Relaxed structures: Ni3InSnS2

In Ni3InSnS2, one In atom in 4 was replaced by Zn or Ge. All runs used one cell of 28 atoms, in which the atoms and the lattice relaxed.

Ni3InSnS2 (R-3m), relaxed in HSE03:
{"group": "R-3m", "cell": {"a": 5.416, "c": 13.294}, "sites": [["In", "3a", 0, 0, 0], ["Ni", "9d", 0, 0.5, 0.5], ["S", "6c", 0, 0, 0.2786], ["Sn", "3b", 0, 0, 0.5]]}

Zn substituting for In in Ni3InSnS2 (R-3m), 1 in 4, relaxed in r2SCAN:
{"group": "R-3m", "cell": {"a": 10.745, "c": 13.267}, "sites": [["In", "9e", 0, 0.5, 0], ["Ni", "18g", 0, 0.2502, 0.5], ["Ni", "18h", 0.0824, 0.1648, 0.1639], ["S", "6c", 0, 0, 0.2782], ["S", "18h", 0.001, 0.5005, 0.7192], ["Sn", "3b", 0, 0, 0.5], ["Sn", "9d", 0, 0.5, 0.5], ["Zn", "3a", 0, 0, 0]]}

Zn substituting for In in Ni3InSnS2 (R-3m), 1 in 4, relaxed in PBEsol:
{"group": "R-3m", "cell": {"a": 10.631, "c": 13.182}, "sites": [["In", "9e", 0, 0.5, 0], ["Ni", "18g", 0, 0.2501, 0.5], ["Ni", "18h", 0.0824, 0.1649, 0.1639], ["S", "6c", 0, 0, 0.2796], ["S", "18h", 0.0011, 0.5006, 0.7177], ["Sn", "3b", 0, 0, 0.5], ["Sn", "9d", 0, 0.5, 0.5], ["Zn", "3a", 0, 0, 0]]}

Zn substituting for In in Ni3InSnS2 (R-3m), 1 in 4, relaxed in r2SCAN+SOC:
{"group": "R-3m", "cell": {"a": 10.743, "c": 13.268}, "sites": [["In", "9e", 0, 0.5, 0], ["Ni", "18g", 0, 0.2502, 0.5], ["Ni", "18h", 0.0824, 0.1648, 0.164], ["S", "6c", 0, 0, 0.2783], ["S", "18h", 0.001, 0.5005, 0.7192], ["Sn", "3b", 0, 0, 0.5], ["Sn", "9d", 0, 0.5, 0.5], ["Zn", "3a", 0, 0, 0]]}

Zn substituting for In in Ni3InSnS2 (R-3m), 1 in 4, relaxed in HSE03:
{"group": "R-3m", "cell": {"a": 10.785, "c": 13.235}, "sites": [["In", "9e", 0, 0.5, 0], ["Ni", "18g", 0, 0.2503, 0.5], ["Ni", "18h", 0.0825, 0.1651, 0.1645], ["S", "6c", 0, 0, 0.2775], ["S", "18h", 0.0007, 0.5004, 0.7203], ["Sn", "3b", 0, 0, 0.5], ["Sn", "9d", 0, 0.5, 0.5], ["Zn", "3a", 0, 0, 0]]}

Zn substituting for In in Ni3InSnS2 (R-3m), 1 in 4, relaxed in HSE06:
{"group": "R-3m", "cell": {"a": 10.766, "c": 13.233}, "sites": [["In", "9e", 0, 0.5, 0], ["Ni", "18g", 0, 0.2503, 0.5], ["Ni", "18h", 0.0825, 0.1651, 0.1646], ["S", "6c", 0, 0, 0.2776], ["S", "18h", 0.0007, 0.5004, 0.7202], ["Sn", "3b", 0, 0, 0.5], ["Sn", "9d", 0, 0.5, 0.5], ["Zn", "3a", 0, 0, 0]]}

Ge substituting for In in Ni3InSnS2 (R-3m), 1 in 4, relaxed in r2SCAN:
{"group": "R-3m", "cell": {"a": 10.842, "c": 13.123}, "sites": [["Ge", "3a", 0, 0, 0], ["In", "9e", 0, 0.5, 0], ["Ni", "18g", 0, 0.2502, 0.5], ["Ni", "18h", 0.0816, 0.1632, 0.1555], ["S", "6c", 0, 0, 0.2743], ["S", "18h", 0.0053, 0.5027, 0.282], ["Sn", "3b", 0, 0, 0.5], ["Sn", "9d", 0, 0.5, 0.5]]}

Ge substituting for In in Ni3InSnS2 (R-3m), 1 in 4, relaxed in PBEsol:
{"group": "R-3m", "cell": {"a": 10.708, "c": 13.075}, "sites": [["Ge", "3a", 0, 0, 0], ["In", "9e", 0, 0.5, 0], ["Ni", "18g", 0, 0.2507, 0.5], ["Ni", "18h", 0.0817, 0.1633, 0.1574], ["S", "6c", 0, 0, 0.277], ["S", "18h", 0.0044, 0.5022, 0.2831], ["Sn", "3b", 0, 0, 0.5], ["Sn", "9d", 0, 0.5, 0.5]]}

Ge substituting for In in Ni3InSnS2 (R-3m), 1 in 4, relaxed in r2SCAN+SOC:
{"group": "R-3m", "cell": {"a": 10.839, "c": 13.124}, "sites": [["Ge", "3a", 0, 0, 0], ["In", "9e", 0, 0.5, 0], ["Ni", "18g", 0, 0.2501, 0.5], ["Ni", "18h", 0.0816, 0.1632, 0.1556], ["S", "6c", 0, 0, 0.2743], ["S", "18h", 0.0052, 0.5026, 0.282], ["Sn", "3b", 0, 0, 0.5], ["Sn", "9d", 0, 0.5, 0.5]]}

Ge substituting for In in Ni3InSnS2 (R-3m), 1 in 4, relaxed in HSE03:
{"group": "R-3m", "cell": {"a": 10.872, "c": 13.083}, "sites": [["Ge", "3a", 0, 0, 0], ["In", "9e", 0, 0.5, 0], ["Ni", "18g", 0, 0.2494, 0.5], ["Ni", "18h", 0.082, 0.164, 0.1558], ["S", "6c", 0, 0, 0.2729], ["S", "18h", 0.005, 0.5025, 0.2814], ["Sn", "3b", 0, 0, 0.5], ["Sn", "9d", 0, 0.5, 0.5]]}

Ge substituting for In in Ni3InSnS2 (R-3m), 1 in 4, relaxed in HSE06:
{"group": "R-3m", "cell": {"a": 10.854, "c": 13.077}, "sites": [["Ge", "3a", 0, 0, 0], ["In", "9e", 0, 0.5, 0], ["Ni", "18g", 0, 0.2493, 0.5], ["Ni", "18h", 0.082, 0.1641, 0.1557], ["S", "6c", 0, 0, 0.273], ["S", "18h", 0.0051, 0.5025, 0.2815], ["Sn", "3b", 0, 0, 0.5], ["Sn", "9d", 0, 0.5, 0.5]]}
